Relaxed surfaces of Y3C2 (P-3m1)

Miller indices refer to the conventional cell with roughly a = 3.6 Å, c = 9.3 Å. A slab's termination, or an adsorbate's site, needn't be the most stable one. Unless it was free, the lattice is the bulk crystal's, which may come from another functional.

A (0001) slab (4 C and 6 Y atoms), relaxed in r2SCAN+D4:
10
Lattice="3.6253 0 0 -1.8126 3.1396 0 0 0 30.0054" pbc="T T F"
Y 1.813 1.047 7.698
C 0 2.093 8.777
Y 0 0 10.436
C 1.813 1.047 11.967
Y 0 2.093 13.155
Y 1.813 1.047 16.851
C 0 2.093 18.038
Y 0 0 19.57
C 1.813 1.047 21.228
Y 0 2.093 22.307
